Relaxed surfaces of Ho2HgPb3 (Amm2)

Miller indices refer to the conventional cell with roughly a = 4.5 Å, b = 4.6 Å, c = 15.6 Å. A slab's termination, or an adsorbate's site, needn't be the most stable one. Unless it was free, the lattice is the bulk crystal's, which may come from another functional.

A (001) slab (2 Hg, 4 Ho and 6 Pb atoms), relaxed in r2SCAN with the first 4 atoms held:
12
Lattice="4.4395 0 0 0 4.4809 0 0 0 29.2943" pbc="T T F"
Pb 2.22 2.24 13.012
Ho 0 0 13.458
Hg 0 2.24 15.836
Pb 2.22 0 16.042
Pb 2.22 2.24 7.807
Hg 0 0 7.951
Ho 2.22 0 10.355
Pb 0 2.24 10.655
Ho 2.22 2.24 18.457
Pb 0 0 18.828
Pb 2.22 0 21.31
Ho 0 2.24 21.308

A (001) slab (2 Hg, 4 Ho and 6 Pb atoms), relaxed in r2SCAN with the first 4 atoms held:
12
Lattice="4.4395 0 0 0 4.4809 0 0 0 29.2257" pbc="T T F"
Hg 0 2.24 13.183
Pb 2.22 0 13.389
Ho 2.22 2.24 15.836
Pb 0 0 16.215
Ho 2.22 0 7.922
Pb 0 2.24 7.91
Pb 2.22 2.24 10.425
Ho 0 0 10.796
Pb 2.22 0 18.576
Ho 0 2.24 18.92
Hg 0 0 21.274
Pb 2.22 2.24 21.555

A (115) slab (5 Hg, 10 Ho and 15 Pb atoms), relaxed in r2SCAN with the first 10 atoms held:
30
Lattice="6.3077 0 0 -1.65 11.3513 0 0 0 26.1668" pbc="T T F"
Pb 4.804 1.222 11.38
Ho 1.65 1.543 11.69
Hg 0.058 4.349 12.208
Pb 3.212 4.497 12.351
Ho 1.621 7.353 12.916
Pb 4.775 7.625 13.179
Pb 0.029 10.382 13.649
Ho 3.183 10.704 13.959
Hg 3.241 2.158 14.477
Pb 0.088 2.307 14.62
Hg -0.036 9.133 7.942
Pb 3.085 9.26 7.852
Pb -0.115 0.96 8.427
Ho 3.032 0.583 8.561
Pb 1.674 3.571 9.051
Ho 4.783 3.746 9.579
Hg 3.142 6.666 9.83
Pb 0 6.581 10.145
Ho 4.738 9.591 10.632
Pb 1.603 9.819 10.884
Ho 4.88 5.135 15.131
Pb 1.69 5.448 15.424
Pb 3.263 8.28 16.05
Ho 0.149 8.481 16.164
Hg -1.421 11.215 16.633
Pb 3.312 0.227 16.828
Ho 1.572 2.936 17.374
Pb 4.758 3.146 17.955
Ho 3.35 5.999 18.131
Pb 0.196 5.882 18.26
